Relaxed structures: Cmc21 Ge2ON2(110) on R-3c Al2O3(11-23)

3 cells of Ge2ON2(110) on 2 of Al2O3(11-23), with [001] along [01-1-1]; the film is strained by +1.2% and −4.4% in the plane and +1.2% along its normal. The learned potential PET-MAD placed the film on the substrate, for up to three pairs of terminations. DFT then relaxed up to 6 Å on each side of the interface, with the rest of the substrate held and the rest of the film rigid, and the same atoms of each slab alone.

The interface (64 Al, 48 Ge, 48 N and 120 O atoms), relaxed in r2SCAN+rVV10:
280
Lattice="5.1145 0 0 -0.7048 15.8492 0 0 0 48" pbc="T T F"
Al 4.416 0.338 6.517
O 2.74 0.616 6.526
Al 1.506 8.262 6.517
O -0.17 8.541 6.526
O 3.431 3.357 6.686
O 4.097 5.739 6.711
O 0.522 11.281 6.686
O 1.187 13.664 6.711
O 1.076 3.881 6.797
O 3.28 11.805 6.797
Al 2.481 4.957 6.871
O 1.599 6.601 6.943
Al -0.429 12.882 6.871
O 3.804 14.526 6.943
O 0.41 1.463 7.024
Al 2.046 2.3 7.011
O 2.614 9.388 7.024
Al 4.251 10.224 7.011
Al 4.71 4.222 7.702
Al 4.776 6.993 7.724
Al 1.8 12.147 7.702
Al 1.866 14.917 7.724
O 2.776 4.918 8.695
O -0.134 12.842 8.695
O 3.492 7.645 8.833
O 0.582 15.57 8.833
Al 0.255 1.388 8.884
O 2.009 2.165 8.853
Al 2.459 9.313 8.884
O 4.213 10.089 8.853
O 3.901 0.231 8.957
O 0.283 5.72 8.999
O 0.991 8.155 8.957
O 2.488 13.644 8.999
Al 2.025 6.515 9.077
Al 4.23 14.44 9.077
O 4.568 3.009 9.171
O 1.658 10.933 9.171
Al 2.791 3.528 9.84
Al -0.119 11.452 9.84
Al 2.469 0.737 10.069
Al 4.674 8.662 10.069
O 0.639 1.24 10.733
O 2.844 9.165 10.733
O 1.324 4.016 10.891
Al 0.209 5.634 10.892
O 1.999 6.443 10.891
O 3.529 11.941 10.891
Al 2.414 13.559 10.892
O 4.204 14.368 10.891
O 3.206 2.07 11.125
Al -0.119 2.879 11.124
O 3.881 4.497 11.125
O 0.296 9.994 11.125
Al 2.086 10.804 11.124
O 0.971 12.421 11.125
O 4.556 7.27 11.294
O 1.647 15.195 11.294
Al 2.766 7.768 11.932
Al -0.143 15.693 11.932
Al 2.439 5.013 12.165
Al -0.471 12.938 12.165
O 0.649 5.512 12.803
O 2.853 13.436 12.803
O 4.233 0.361 12.972
Al 3.119 1.978 12.972
O 4.909 2.788 12.972
O 1.324 8.285 12.972
Al 0.209 9.903 12.972
O 1.999 10.712 12.972
O 1.676 0.841 13.206
O 3.206 6.339 13.206
Al -0.119 7.148 13.205
O 3.881 8.766 13.206
O 0.296 14.263 13.206
Al 2.086 15.073 13.205
O 2.352 3.615 13.375
O 4.556 11.539 13.375
Al 0.561 4.113 14.013
Al 2.766 12.037 14.013
Al 0.234 1.358 14.245
Al 2.439 9.283 14.245
O 3.558 1.856 14.883
O 0.649 9.781 14.883
O 4.233 4.63 15.052
Al 3.119 6.247 15.053
O -0.206 7.057 15.052
O 1.324 12.554 15.052
Al 0.209 14.172 15.053
O 1.999 14.981 15.052
O 1.001 2.683 15.286
Al 2.791 3.493 15.286
O 1.676 5.11 15.286
O 3.206 10.608 15.286
Al -0.119 11.417 15.286
O 3.881 13.035 15.286
O 2.351 7.884 15.455
O -0.558 15.808 15.455
Al 3.471 0.457 16.093
Al 0.561 8.382 16.093
Al 0.234 5.627 16.326
Al 2.439 13.552 16.326
O 3.558 6.125 16.964
O 0.649 14.05 16.964
O 2.029 0.974 17.133
Al 0.914 2.592 17.134
O 2.704 3.401 17.133
O 4.234 8.899 17.133
Al 3.119 10.516 17.134
O -0.206 11.326 17.133
O 4.578 1.472 17.362
O 1.028 6.929 17.359
Al 2.812 7.784 17.355
O 1.681 9.376 17.366
O 3.196 14.886 17.36
Al -0.132 15.684 17.373
O 0.148 4.227 17.548
O 2.356 12.143 17.529
Al 3.479 4.709 18.172
Al 0.563 12.647 18.171
Al 3.138 1.939 18.43
Al 0.245 9.919 18.427
O 1.331 2.465 19.055
O 3.579 10.399 19.091
Al 0.987 6.846 19.167
O 2.746 7.684 19.207
O 4.21 13.199 19.196
Al 3.078 14.827 19.23
O -0.288 15.642 19.215
O 2.087 5.202 19.295
Al 0.568 4.075 19.434
O 4.647 5.717 19.432
O 1.653 13.669 19.391
O 3.945 3.234 19.513
O 1.021 11.226 19.47
Al 2.781 12.046 19.454
O 2.993 0.562 19.613
O 0.188 8.478 19.551
Al 1.265 1.105 20.29
Al 3.307 6.393 20.445
Al 3.421 9.086 20.389
Al 0.22 14.119 20.414
O 1.49 6.717 21.121
O 3.359 14.662 21.203
O 0.479 3.959 21.264
Al 0.602 8.344 21.321
O 1.958 9.448 21.305
O 2.699 12.025 21.283
Al 3.961 3.011 21.403
Al 1.127 11.174 21.43
O 0.757 15.486 21.426
O 2.448 2.058 21.509
O 4.084 7.586 21.503
O 4.635 10.022 21.619
O 0.148 12.78 21.644
Al 3.147 0.346 21.748
O 4.833 1.321 21.807
O 3.321 4.923 21.916
Al 1.531 5.137 21.966
Al 3.632 13.183 22.223
Ge 0.558 0.241 23.184
Ge 4.469 10.495 23.37
N 1.082 10.822 23.422
N 2.31 0.186 23.541
Ge 4.341 5.201 23.523
N 0.987 5.525 23.618
O 4.176 14.434 23.581
O 4.276 3.465 23.783
N 3.571 12.028 24.025
O 3.727 9.119 24.117
N 3.621 6.388 24.628
N 4.697 0.959 24.73
Ge 1.892 11.599 24.759
Ge 2.849 0.969 25.007
Ge 1.854 6.237 25.026
Ge 4.502 13.369 25.012
Ge 0.068 2.626 25.144
Ge 4.479 7.928 25.168
N 1.883 2.601 25.321
N 1.151 13.189 25.334
N 1.164 7.873 25.406
O 1.901 10.657 26.263
O 2.422 0.064 26.481
O 1.82 5.249 26.478
N 4.293 3.296 26.645
Ge 2.067 8.955 26.633
N 3.711 13.736 26.617
Ge 2.473 3.616 26.692
N 3.815 8.474 26.741
Ge 1.933 14.188 26.666
Ge 4.959 2.914 28.296
N 1.668 3.168 28.293
Ge 4.725 8.197 28.296
N 1.357 8.587 28.265
Ge 4.49 13.48 28.296
N 1.165 13.779 28.278
O 4.574 1.258 28.709
O 4.339 6.541 28.709
O 4.104 11.824 28.709
N 4.17 3.935 29.593
N 3.935 9.218 29.593
N 3.7 14.501 29.593
Ge 2.37 3.817 29.837
Ge 2.136 9.1 29.837
Ge 1.901 14.383 29.837
Ge -0.002 0.267 30.057
Ge -0.237 5.55 30.057
Ge -0.472 10.833 30.057
N 1.796 0.116 30.299
N 1.561 5.399 30.299
N 1.326 10.682 30.299
O 1.968 2.79 31.204
O 1.733 8.073 31.204
O 1.498 13.357 31.204
N 4.319 0.867 31.605
Ge 2.521 1.172 31.598
N 4.085 6.15 31.605
Ge 2.286 6.455 31.598
N 3.85 11.433 31.605
Ge 2.051 11.738 31.598
Ge 5.065 0.55 33.243
N 1.749 0.836 33.229
Ge 4.83 5.833 33.243
N 1.514 6.119 33.229
Ge 4.595 11.116 33.243
N 1.279 11.402 33.229
O 4.444 4.177 33.656
O 4.209 9.46 33.656
O 3.974 14.743 33.656
N 4.275 1.571 34.54
N 4.04 6.854 34.54
N 3.805 12.137 34.54
Ge 2.476 1.453 34.784
Ge 2.241 6.736 34.784
Ge 2.006 12.019 34.784
Ge -0.132 3.186 35.004
Ge -0.367 8.469 35.004
Ge -0.602 13.752 35.004
N 1.666 3.035 35.246
N 1.431 8.318 35.246
N 1.196 13.601 35.246
O 2.073 0.426 36.152
O 1.838 5.71 36.152
O 1.603 10.993 36.152
Ge 2.391 4.091 36.545
Ge 2.156 9.374 36.545
Ge 1.922 14.658 36.545
N 4.19 3.786 36.552
N 3.955 9.069 36.552
N 3.72 14.352 36.552
Ge 4.949 3.415 38.173
N 1.634 3.726 38.174
Ge 4.714 8.698 38.173
N 1.399 9.009 38.174
Ge 4.479 13.981 38.173
N 1.164 14.292 38.174
O 4.663 1.725 38.52
O 4.428 7.008 38.52
O 4.194 12.291 38.52
N 4.177 4.434 39.482
N 3.942 9.717 39.482
N 3.707 15 39.482
Ge 2.378 4.36 39.705
Ge 2.144 9.643 39.705
Ge 1.909 14.926 39.705
Ge -0.007 0.786 39.977
Ge -0.242 6.069 39.977
Ge -0.477 11.352 39.977
N 1.805 0.637 40.166
N 1.57 5.92 40.166
N 1.335 11.204 40.166
Ge 2.787 1.792 41.093
O 1.979 3.322 41.107
Ge 2.552 7.075 41.093
O 1.744 8.605 41.107
Ge 2.317 12.358 41.093
O 1.51 13.888 41.107
N 4.426 1.479 41.488
N 4.191 6.762 41.488
N 3.957 12.046 41.488

The strained slab of Cmc21 Ge2ON2(110) alone (48 Ge, 48 N and 24 O atoms), relaxed in r2SCAN+rVV10:
120
Lattice="5.1145 0 0 -0.7048 15.8492 0 0 0 32" pbc="T T F"
N 1.753 0.208 6.913
N 1.518 5.491 6.913
N 1.283 10.774 6.913
Ge -0.132 5.194 7.297
Ge -0.367 10.477 7.297
Ge -0.602 15.76 7.297
O 4.318 3.601 7.36
O 4.083 8.884 7.36
O 3.848 14.167 7.36
N 4.21 1.036 8.236
N 3.975 6.319 8.236
N 3.74 11.603 8.236
Ge 2.401 0.908 8.429
Ge 2.166 6.192 8.429
Ge 1.931 11.475 8.429
Ge 4.949 2.618 8.721
Ge 4.715 7.901 8.721
Ge 4.48 13.184 8.721
N 1.629 2.512 8.943
N 1.394 7.795 8.943
N 1.159 13.078 8.943
O 1.903 5.22 9.903
O 1.668 10.503 9.903
O 1.434 15.786 9.903
Ge 2.373 3.567 10.242
Ge 2.139 8.85 10.242
Ge 1.904 14.133 10.242
N 4.176 3.239 10.251
N 3.941 8.522 10.251
N 3.706 13.805 10.251
Ge 4.946 2.898 11.882
N 1.623 3.191 11.869
Ge 4.711 8.181 11.882
N 1.388 8.474 11.869
Ge 4.476 13.464 11.882
N 1.153 13.757 11.869
O 4.56 1.242 12.295
O 4.325 6.525 12.295
O 4.09 11.808 12.295
N 4.156 3.919 13.179
N 3.921 9.202 13.179
N 3.686 14.485 13.179
Ge 2.357 3.801 13.423
Ge 2.122 9.084 13.423
Ge 1.887 14.367 13.423
Ge 5.099 0.251 13.643
Ge 4.864 5.534 13.643
Ge 4.629 10.817 13.643
N 1.782 0.1 13.885
N 1.547 5.383 13.885
N 1.312 10.666 13.885
O 1.954 2.775 14.79
O 1.719 8.058 14.79
O 1.484 13.341 14.79
N 4.306 0.851 15.191
Ge 2.507 1.157 15.184
N 4.071 6.134 15.191
Ge 2.272 6.44 15.184
N 3.836 11.417 15.191
Ge 2.038 11.723 15.184
Ge 5.051 0.534 16.829
N 1.735 0.82 16.815
Ge 4.816 5.817 16.829
N 1.5 6.104 16.815
Ge 4.581 11.101 16.829
N 1.265 11.386 16.815
O 4.43 4.161 17.242
O 4.196 9.444 17.242
O 3.96 14.727 17.242
N 4.261 1.555 18.126
N 4.026 6.838 18.126
N 3.791 12.121 18.126
Ge 2.462 1.437 18.37
Ge 2.227 6.72 18.37
Ge 1.992 12.003 18.37
Ge 4.969 3.17 18.59
Ge 4.734 8.453 18.59
Ge 4.499 13.736 18.59
N 1.653 3.019 18.833
N 1.417 8.302 18.833
N 1.183 13.585 18.833
O 2.059 0.411 19.738
O 1.824 5.694 19.738
O 1.589 10.977 19.738
N 4.176 3.77 20.138
Ge 2.378 4.076 20.131
N 3.941 9.053 20.138
Ge 2.143 9.359 20.131
N 3.706 14.336 20.138
Ge 1.908 14.642 20.131
Ge 4.935 3.4 21.76
N 1.62 3.71 21.76
Ge 4.7 8.682 21.76
N 1.385 8.994 21.76
Ge 4.465 13.966 21.76
N 1.15 14.277 21.76
O 4.649 1.709 22.106
O 4.415 6.992 22.106
O 4.18 12.275 22.106
N 4.163 4.418 23.068
N 3.928 9.701 23.068
N 3.693 14.984 23.068
Ge 2.365 4.344 23.291
Ge 2.13 9.627 23.291
Ge 1.895 14.91 23.291
Ge -0.021 0.771 23.563
Ge -0.256 6.054 23.563
Ge -0.49 11.337 23.563
N 1.791 0.622 23.752
N 1.556 5.905 23.752
N 1.321 11.188 23.752
Ge 2.773 1.776 24.68
O 1.966 3.306 24.693
Ge 2.538 7.059 24.68
O 1.731 8.589 24.693
Ge 2.303 12.342 24.68
O 1.496 13.872 24.693
N 4.413 1.464 25.074
N 4.178 6.747 25.074
N 3.943 12.03 25.074
